Relaxed structures: I41/amd Mo2N(001) on Pnma MoO3(100)

4 cells of Mo2N(001) on 5 of MoO3(100), with [010] along [02-1]; the film is strained by +2.5% and −3.1% in the plane and +1.1% along its normal. The learned potential PET-MAD placed the film on the substrate, for up to three pairs of terminations. DFT then relaxed up to 6 Å on each side of the interface, with the rest of the substrate held and the rest of the film rigid, and the same atoms of each slab alone.

The interface (78 Mo, 24 N and 90 O atoms), relaxed in r2SCAN+rVV10:
192
Lattice="-7.3737 3.9015 0 -3.6869 -7.8029 0 0 0 46.08" pbc="T T F"
O -10.141 -3.789 7.101
O -6.455 -3.789 7.101
O -2.768 -3.789 7.101
O -6.455 0.112 7.101
O -2.768 0.112 7.101
Mo -10.141 -3.619 8.758
Mo -6.454 -3.619 8.758
Mo -2.768 -3.619 8.758
Mo -6.454 0.282 8.758
Mo -2.768 0.282 8.758
O -6.456 -5.787 8.974
O -2.769 -5.787 8.974
O -6.456 -1.886 8.974
O -2.769 -1.886 8.974
O -6.456 2.015 8.974
O -8.299 -3.917 9.299
O -4.612 -3.917 9.299
O -8.299 -0.015 9.299
O -4.612 -0.015 9.299
O -0.925 -0.015 9.299
O -10.143 -3.9 11.136
O -6.456 -3.9 11.136
O -2.77 -3.9 11.136
O -6.456 0.001 11.136
O -2.77 0.001 11.136
O -4.614 -5.923 11.435
O -8.301 -2.022 11.435
O -4.614 -2.022 11.435
O -8.3 1.88 11.435
O -4.614 1.88 11.435
Mo -8.297 -4.194 11.663
Mo -4.61 -4.194 11.663
Mo -8.297 -0.292 11.663
Mo -4.61 -0.292 11.663
Mo -0.923 -0.292 11.663
O -8.296 -4.035 13.328
O -4.609 -4.035 13.328
O -8.296 -0.134 13.328
O -4.609 -0.134 13.328
O -0.922 -0.134 13.328
O -6.452 -5.986 13.923
O -10.139 -2.085 13.923
O -6.452 -2.085 13.923
O -2.765 -2.085 13.923
O -6.452 1.817 13.923
Mo -6.452 -6.152 15.589
Mo -10.139 -2.25 15.589
Mo -6.452 -2.25 15.589
Mo -2.765 -2.25 15.589
Mo -6.452 1.651 15.589
O -10.139 -3.984 15.811
O -6.452 -3.984 15.811
O -2.765 -3.984 15.811
O -6.452 -0.082 15.811
O -2.765 -0.082 15.811
O -4.609 -5.853 16.119
O -8.296 -1.951 16.119
O -4.609 -1.951 16.119
O -0.922 -1.951 16.119
O -4.609 1.95 16.119
O -6.452 -5.852 17.94
O -2.765 -5.852 17.94
O -6.452 -1.95 17.94
O -2.765 -1.95 17.94
O -6.452 1.951 17.94
O -8.296 -3.819 18.248
O -4.609 -3.819 18.248
O -8.296 0.082 18.248
O -4.609 0.082 18.248
O -0.922 0.082 18.248
Mo -4.609 -5.553 18.47
Mo -8.296 -1.651 18.47
Mo -4.609 -1.651 18.47
Mo -0.922 -1.651 18.47
Mo -4.609 2.25 18.47
O -4.609 -5.718 20.136
O -8.296 -1.817 20.136
O -4.609 -1.817 20.136
O -0.922 -1.817 20.136
O -4.609 2.085 20.136
O -10.139 -3.767 20.731
O -6.452 -3.767 20.731
O -2.765 -3.767 20.731
O -6.452 0.134 20.731
O -2.765 0.134 20.731
Mo -10.17 -3.709 22.393
Mo -6.465 -3.649 22.395
Mo -2.774 -3.629 22.389
Mo -6.438 0.221 22.391
Mo -2.734 0.259 22.391
O -6.392 -5.76 22.613
O -2.827 -5.827 22.65
O -6.427 -1.844 22.596
O -2.738 -1.845 22.619
O -6.499 2.057 22.638
O -8.32 0.022 22.947
O -8.34 -3.857 23.031
O -4.597 -3.838 23.028
O -4.533 0.108 23.05
O -0.949 0.055 23.284
O -6.54 0.083 24.644
O -6.375 -3.855 24.684
O -2.764 -3.863 24.668
O -8.28 -2.058 24.982
O -4.639 -1.833 25.032
O -4.601 1.959 24.984
Mo -8.304 -0.297 25.099
Mo -8.256 -4.106 25.208
Mo -4.586 -4.071 25.203
Mo -4.656 -0.115 25.22
O -0.969 -1.997 25.262
O -10.106 -3.91 25.372
Mo -0.938 -0.273 25.39
O -2.807 0.071 25.435
O -4.585 -5.804 25.513
O -4.445 -3.449 26.882
O -8.345 -0.35 26.877
O -5.228 0.229 26.922
O -7.753 -4.084 26.961
O -0.917 -0.296 27.461
N -9.192 -2.59 28.629
N -3.621 -0.939 28.608
Mo -4.481 -2.815 28.746
N -5.567 -4.808 28.816
Mo -8.286 -0.692 28.78
Mo -5.475 0.141 28.84
Mo -2.63 0.921 28.821
N -7.234 1.222 28.756
Mo -6.502 3.33 28.783
Mo -7.392 -3.817 28.854
Mo -1.696 -1.732 28.893
Mo -3.702 -5.683 28.978
Mo -6.413 -1.789 30.496
Mo -4.567 2.104 30.527
Mo -2.753 -3.799 30.553
Mo -0.872 0.167 30.631
Mo -9.193 -2.832 30.717
Mo -3.644 -0.905 30.725
N -4.605 -2.807 30.846
Mo -7.375 1.046 30.822
N -2.765 1.095 30.829
N -6.427 2.993 30.796
Mo -5.513 -4.766 30.894
N -8.284 -0.91 30.903
N -2.736 -3.779 32.674
N -6.437 -1.843 32.656
Mo -5.504 0.108 32.749
N -0.894 0.122 32.72
N -4.599 2.055 32.672
Mo -3.671 -5.684 32.763
Mo -7.342 -3.792 32.763
Mo -1.832 -1.855 32.755
Mo -4.608 -2.846 32.928
Mo -2.755 1.068 32.91
Mo -6.451 2.984 32.914
Mo -8.276 -0.891 32.953
Mo -5.52 -4.802 34.621
Mo -9.207 -2.851 34.621
Mo -3.677 -0.9 34.621
Mo -7.364 1.051 34.621
N -3.741 -5.907 34.848
N -7.428 -3.956 34.848
Mo -2.797 -3.93 34.769
Mo -6.484 -1.98 34.769
N -1.898 -2.005 34.848
N -5.584 -0.054 34.848
Mo -0.954 -0.029 34.769
Mo -4.641 1.922 34.769
N -5.582 -4.93 36.706
N -9.269 -2.979 36.706
N -3.738 -1.028 36.706
N -7.425 0.922 36.706
Mo -4.634 -2.94 36.823
Mo -8.321 -0.99 36.823
Mo -2.791 0.961 36.823
Mo -6.478 2.912 36.823
Mo -3.7 -5.827 36.96
Mo -7.387 -3.876 36.96
Mo -1.857 -1.925 36.96
Mo -5.543 0.025 36.96
Mo -2.826 -3.966 38.647
Mo -6.513 -2.015 38.647
Mo -0.983 -0.064 38.647
Mo -4.67 1.887 38.647
Mo -5.528 -4.793 38.711
Mo -9.215 -2.842 38.711
Mo -3.684 -0.892 38.711
Mo -7.371 1.059 38.711
N -4.602 -2.855 39.01
N -8.289 -0.905 39.01
N -2.759 1.046 39.01
N -6.446 2.997 39.01

The strained slab of I41/amd Mo2N(001) alone (48 Mo and 24 N atoms), relaxed in r2SCAN+rVV10:
72
Lattice="-7.3737 3.9015 0 -3.6869 -7.8029 0 0 0 24" pbc="T T F"
N -5.539 -4.906 6.737
N -9.226 -2.955 6.737
N -3.696 -1.005 6.737
N -7.383 0.946 6.737
Mo -4.623 -2.954 7.04
Mo -8.31 -1.003 7.04
Mo -2.78 0.948 7.04
Mo -6.466 2.899 7.04
Mo -3.693 -5.876 7.128
Mo -7.38 -3.926 7.128
Mo -1.85 -1.975 7.128
Mo -5.537 -0.024 7.128
Mo -2.77 -3.916 8.763
Mo -6.457 -1.965 8.763
Mo -0.927 -0.014 8.763
Mo -4.614 1.937 8.763
Mo -5.547 -4.926 8.914
Mo -9.234 -2.975 8.914
Mo -3.704 -1.025 8.914
Mo -7.391 0.926 8.914
N -4.629 -2.971 9.053
N -8.316 -1.021 9.053
N -2.785 0.93 9.053
N -6.472 2.881 9.053
N -2.781 -3.942 10.903
N -6.468 -1.991 10.903
N -0.937 -0.04 10.903
N -4.624 1.91 10.903
Mo -3.705 -5.888 10.985
Mo -7.392 -3.938 10.985
Mo -1.861 -1.987 10.985
Mo -5.548 -0.036 10.985
Mo -4.64 -3.008 11.154
Mo -8.327 -1.057 11.154
Mo -2.796 0.894 11.154
Mo -6.483 2.845 11.154
Mo -5.549 -4.94 12.846
Mo -9.236 -2.989 12.846
Mo -3.706 -1.038 12.846
Mo -7.392 0.912 12.846
Mo -2.826 -4.069 12.994
Mo -6.513 -2.118 12.994
Mo -0.983 -0.167 12.994
Mo -4.669 1.784 12.994
N -3.77 -6.045 13.073
N -7.457 -4.094 13.073
N -1.926 -2.143 13.073
N -5.613 -0.193 13.073
N -5.61 -5.068 14.931
N -9.297 -3.117 14.931
N -3.767 -1.167 14.931
N -7.454 0.784 14.931
Mo -4.663 -3.079 15.048
Mo -8.35 -1.128 15.048
Mo -2.82 0.823 15.048
Mo -6.506 2.774 15.048
Mo -3.729 -5.965 15.185
Mo -7.416 -4.015 15.185
Mo -1.885 -2.064 15.185
Mo -5.572 -0.113 15.185
Mo -5.557 -4.931 16.936
Mo -2.855 -4.104 16.872
Mo -9.243 -2.981 16.936
Mo -6.542 -2.153 16.872
Mo -3.713 -1.03 16.936
Mo -1.012 -0.202 16.872
Mo -7.4 0.921 16.936
Mo -4.698 1.748 16.872
N -4.631 -2.994 17.235
N -8.318 -1.043 17.235
N -2.788 0.908 17.235
N -6.474 2.858 17.235
